Relaxed point defects in SrHfN2 (R-3m)

Each is one defect in a periodic cell, named by the atoms that it adds and removes. Nearby atoms may have rearranged, and its site needn't be the most stable one. Unless it was free, the lattice is the bulk crystal's, which may come from another functional.

Hf in place of one N atom (Hf17N31Sr16, charge +6, atomic moments summing to 0.5 μB), loosely relaxed in r2SCAN:
64
Lattice="6.682 -3.8579 -5.904 0 7.7157 -5.904 6.682 3.8579 5.904" pbc="T T T"
N 6.686 2.011 -9.916
N 5.076 4.781 -9.942
N 8.291 4.785 -9.936
Hf 6.683 3.87 -9.296
Sr 6.687 1.921 -5.876
Sr 5.009 4.828 -5.876
Sr 8.361 4.826 -5.877
N 6.687 0.145 -4.153
N 3.467 5.718 -4.15
N 9.902 5.716 -4.151
N 3.322 -0.018 -4.063
N 10.052 -0.018 -4.064
N 1.643 2.879 -4.066
N 4.997 2.883 -4.131
N 8.376 2.883 -4.131
N 11.73 2.88 -4.066
N 6.685 5.812 -4.128
N 5.008 8.708 -4.069
N 8.363 8.708 -4.069
Hf 6.69 -1.329 -2.877
Hf 4.947 1.095 -2.914
Hf 8.426 1.094 -2.915
Hf 3.428 3.742 -2.909
Hf 9.942 3.743 -2.909
Hf 6.684 3.855 -2.906
Hf 2.181 6.455 -2.88
Hf 11.187 6.453 -2.88
Hf 5.156 6.745 -2.918
Hf 8.213 6.744 -2.918
N 5.035 -0.883 -1.76
N 8.337 -0.878 -1.758
N 3.363 1.942 -1.772
N 10.009 1.942 -1.772
N 6.685 1.964 -1.801
N 1.758 4.799 -1.757
N 5.044 4.801 -1.801
N 8.326 4.802 -1.8
N 11.613 4.798 -1.758
N 3.403 7.658 -1.754
N 6.685 7.693 -1.771
N 9.969 7.658 -1.754
Sr 3.349 0.022 0.021
Sr 10.021 0.021 0.022
Sr 1.697 2.891 0.02
Sr 5.036 2.905 0.027
Sr 8.337 2.905 0.026
Sr 11.675 2.892 0.02
Sr 6.686 5.761 0.018
Sr 5.03 8.664 0.017
Sr 8.341 8.662 0.017
Sr 6.686 0.08 0.067
Sr 3.411 5.753 0.064
Sr 9.961 5.753 0.064
N 6.687 3.858 1.833
Hf 6.687 1.93 2.917
Hf 5.016 4.829 2.91
Hf 8.357 4.829 2.91
Hf 3.434 1.982 2.987
Hf 9.941 1.982 2.987
Hf 6.686 7.615 2.985
N 4.99 2.87 4.129
N 8.382 2.869 4.131
N 6.686 5.825 4.134
Sr 6.684 3.862 5.56

Hf in place of one Sr atom (Hf17N32Sr15, charge +2), relaxed in r2SCAN:
64
Lattice="6.682 -3.8579 -5.904 0 7.7157 -5.904 6.682 3.8579 5.904" pbc="T T T"
Hf 6.692 3.853 -11.429
N 6.687 2.141 -10.286
N 5.209 4.707 -10.298
N 8.168 4.708 -10.294
N 6.678 3.862 -7.755
Sr 4.989 -0.937 -5.896
Sr 3.341 1.927 -5.894
Sr 6.687 1.945 -5.924
Sr 1.685 4.788 -5.893
Sr 5.022 4.824 -5.924
Sr 8.347 4.823 -5.926
N 3.304 -0.005 -4.088
N 6.682 0.021 -4.124
N 10.061 -0.004 -4.09
N 1.653 2.866 -4.092
N 5.009 2.892 -4.129
N 8.363 2.891 -4.129
N 11.719 2.866 -4.091
N 3.353 5.778 -4.125
N 6.683 5.793 -4.131
N 10.008 5.778 -4.125
N 5.026 8.713 -4.093
N 8.344 8.716 -4.091
Hf 6.685 -1.887 -2.954
Hf 5.027 0.985 -2.96
Hf 8.35 0.989 -2.959
Hf 3.368 3.858 -2.959
Hf 6.683 3.866 -2.957
Hf 10.002 3.861 -2.96
Hf 1.718 6.732 -2.953
Hf 5.031 6.747 -2.958
Hf 8.35 6.745 -2.96
Hf 11.667 6.739 -2.951
Hf 1.677 0.982 -2.915
Hf 11.696 0.978 -2.918
Hf 6.682 9.654 -2.909
N 5.019 -1.011 -1.86
N 8.347 -1.013 -1.86
N 1.635 4.854 -1.855
N 11.737 4.855 -1.857
N 3.3 7.732 -1.857
N 10.066 7.736 -1.859
N 3.358 1.945 -1.781
N 6.682 1.926 -1.794
N 10.005 1.943 -1.78
N 5.013 4.824 -1.795
N 8.36 4.827 -1.794
N 6.68 7.694 -1.782
Sr 3.381 0.015 0.01
Sr 6.691 0.012 0.014
Sr 10.001 0.016 0.009
Sr 1.696 2.924 0.005
Sr 5.033 2.908 0.012
Sr 8.335 2.909 0.015
Sr 3.354 5.789 0.009
Sr 6.686 5.772 0.01
Sr 5.003 8.655 0.007
N 6.682 3.86 1.866
Hf 3.45 1.999 3.008
Hf 9.915 1.999 3.013
Hf 6.683 7.608 3.008
N 5.009 2.888 4.196
N 8.352 2.893 4.206
N 6.683 5.796 4.197

One Sr vacancy (Hf32N64Sr31, charge -2), relaxed in r2SCAN:
127
Lattice="-13.364 0 0 -6.682 -11.5736 0 -6.682 -3.8579 11.808" pbc="T T T"
Sr -8.274 -8.818 0
Sr -5.093 -8.819 -0.001
Sr -15.055 -8.692 0
Sr -11.675 -8.692 0.001
Sr -13.365 -5.764 0
Sr -10.024 -5.787 -0.001
Sr -3.342 -5.787 -0.001
Sr -11.773 -2.756 -0.001
Sr -1.59 -2.754 0
Sr -10.182 -0.001 -0.001
Sr -6.682 0 -0.001
Sr -3.183 0.001 0
N -15.047 -10.614 1.778
N -11.683 -10.614 1.778
N -16.716 -7.724 1.778
N -13.365 -7.715 1.77
N -10.014 -7.724 1.779
N -6.683 -7.738 1.786
N -15.034 -4.811 1.778
N -11.696 -4.811 1.779
N -8.354 -4.822 1.783
N -5.012 -4.822 1.784
N -10.043 -1.918 1.786
N -6.683 -1.929 1.784
N -3.323 -1.918 1.786
N -18.349 -10.593 1.893
N -8.38 -10.593 1.894
N -13.364 -1.963 1.894
Hf -21.686 -12.52 2.938
Hf -18.408 -12.519 2.938
Hf -15.047 -12.529 2.948
Hf -11.683 -12.529 2.948
Hf -20.046 -9.683 2.938
Hf -13.364 -9.643 2.946
Hf -18.374 -6.767 2.948
Hf -15.034 -6.752 2.947
Hf -11.695 -6.752 2.946
Hf -8.356 -6.766 2.948
Hf -16.692 -3.854 2.947
Hf -10.038 -3.854 2.948
Hf -6.683 -3.858 2.94
Hf -16.717 -9.651 2.96
Hf -10.012 -9.652 2.961
Hf -13.365 -3.844 2.96
N -20.046 -11.574 4.137
N -16.682 -11.576 4.144
N -13.364 -11.566 4.108
N -10.046 -11.576 4.142
N -18.365 -8.658 4.144
N -15.021 -8.673 4.113
N -11.708 -8.672 4.114
N -8.363 -8.659 4.143
N -16.698 -5.79 4.109
N -13.364 -5.804 4.114
N -10.03 -5.791 4.109
N -6.682 -5.787 4.11
N -15.047 -2.912 4.142
N -11.68 -2.913 4.143
N -8.352 -2.894 4.11
N -5.012 -2.894 4.11
Sr -18.372 -10.607 5.916
Sr -15.031 -10.603 5.904
Sr -11.697 -10.604 5.904
Sr -8.357 -10.606 5.917
Sr -16.699 -7.715 5.903
Sr -13.365 -7.716 5.903
Sr -10.03 -7.716 5.904
Sr -6.683 -7.716 5.903
Sr -15.032 -4.828 5.903
Sr -11.698 -4.829 5.903
Sr -8.358 -4.825 5.891
Sr -5.008 -4.826 5.89
Sr -13.364 -1.934 5.916
Sr -10.024 -1.929 5.903
Sr -6.683 -1.924 5.891
Sr -3.342 -1.929 5.903
N -21.717 -12.538 7.697
N -18.377 -12.538 7.697
N -15.049 -12.519 7.664
N -11.682 -12.519 7.664
N -20.047 -9.645 7.696
N -16.699 -9.641 7.698
N -13.365 -9.628 7.693
N -10.031 -9.641 7.697
N -18.366 -6.773 7.664
N -15.021 -6.759 7.693
N -11.709 -6.76 7.693
N -8.364 -6.773 7.663
N -16.683 -3.856 7.664
N -13.365 -3.866 7.699
N -10.048 -3.856 7.663
N -6.683 -3.858 7.669
Hf -13.364 -11.587 8.847
Hf -16.717 -5.78 8.846
Hf -10.012 -5.78 8.846
Hf -20.046 -11.573 8.866
Hf -16.692 -11.578 8.859
Hf -10.037 -11.578 8.86
Hf -18.373 -8.666 8.859
Hf -15.034 -8.68 8.86
Hf -11.695 -8.679 8.86
Hf -8.356 -8.665 8.859
Hf -13.364 -5.789 8.86
Hf -6.682 -5.749 8.869
Hf -15.046 -2.903 8.859
Hf -11.682 -2.903 8.858
Hf -8.32 -2.912 8.869
Hf -5.044 -2.912 8.868
N -13.365 -13.469 9.913
N -18.349 -4.839 9.913
N -8.381 -4.839 9.913
N -23.407 -13.514 10.021
N -20.046 -13.503 10.023
N -16.685 -13.514 10.02
N -21.717 -10.609 10.023
N -18.375 -10.609 10.023
N -15.033 -10.621 10.028
N -11.695 -10.62 10.028
N -20.046 -7.694 10.02
N -16.715 -7.708 10.028
N -13.365 -7.716 10.037
N -10.013 -7.708 10.028
N -15.046 -4.818 10.029
N -11.682 -4.818 10.029
Sr -13.364 -9.667 11.806
Sr -15.054 -6.74 11.806
Sr -11.674 -6.74 11.806
